Relaxed surfaces of MgIr2RhGeAl (Pnma)

Miller indices refer to the conventional cell with roughly a = 6.0 Å, b = 4.3 Å, c = 12.9 Å. A slab's termination, or an adsorbate's site, needn't be the most stable one. Unless it was free, the lattice is the bulk crystal's, which may come from another functional.

A (001) slab (4 Al, 4 Ge, 8 Ir, 4 Mg and 4 Rh atoms), relaxed in r2SCAN:
24
Lattice="4.2622 0 0 0 6.039 0 0 0 25.1436" pbc="T T F"
Mg 3.197 4.538 6.957
Ge 3.197 1.478 7.092
Ir 1.066 0.156 7.405
Rh 1.066 2.887 7.385
Al 1.066 4.515 9.228
Ir 3.197 3.026 9.38
Ir 3.197 5.97 9.406
Al 1.066 1.505 9.462
Mg 3.197 1.484 11.473
Ir 1.066 3.069 11.485
Ge 3.197 4.526 11.509
Rh 1.066 5.994 11.492
Ge 1.066 1.513 13.634
Rh 3.197 0.045 13.651
Ir 3.197 2.97 13.658
Mg 1.066 4.555 13.67
Ir 1.066 0.069 15.738
Al 3.197 4.534 15.682
Ir 1.066 3.013 15.764
Al 3.197 1.524 15.916
Ir 3.197 5.883 17.739
Rh 3.197 3.152 17.759
Ge 1.066 4.561 18.052
Mg 1.066 1.501 18.187
